Relaxed crystal structures

GaAl2C (P63/mmc), relaxed in r2SCAN:
{"group": "P6_3/mmc", "cell": {"a": 3.053, "c": 13.224}, "sites": [["Ga", "2c", "1/3", "2/3", 0.25], ["Al", "4f", "1/3", "2/3", 0.5784], ["C", "2a", 0, 0, 0]]}

Nb2GaC (P63/mmc), relaxed in r2SCAN:
{"group": "P6_3/mmc", "cell": {"a": 3.139, "c": 13.551}, "sites": [["Nb", "4f", "1/3", "2/3", 0.59], ["Ga", "2c", "1/3", "2/3", 0.25], ["C", "2a", 0, 0, 0]]}

V2GaC (P63/mmc), relaxed in r2SCAN:
{"group": "P6_3/mmc", "cell": {"a": 2.916, "c": 12.786}, "sites": [["V", "4f", "1/3", "2/3", 0.586], ["Ga", "2c", "1/3", "2/3", 0.25], ["C", "2a", 0, 0, 0]]}

Cr2GaC (P63/mmc), relaxed in r2SCAN:
{"group": "P6_3/mmc", "cell": {"a": 2.963, "c": 12.474}, "sites": [["Cr", "4f", "1/3", "2/3", 0.5834], ["Ga", "2c", "1/3", "2/3", 0.25], ["C", "2a", 0, 0, 0]]}

Cr2GaC (P63/mmc), relaxed in LDA:
{"group": "P6_3/mmc", "cell": {"a": 2.807, "c": 12.259}, "sites": [["Cr", "4f", "1/3", "2/3", 0.5856], ["Ga", "2c", "1/3", "2/3", 0.25], ["C", "2a", 0, 0, 0]]}
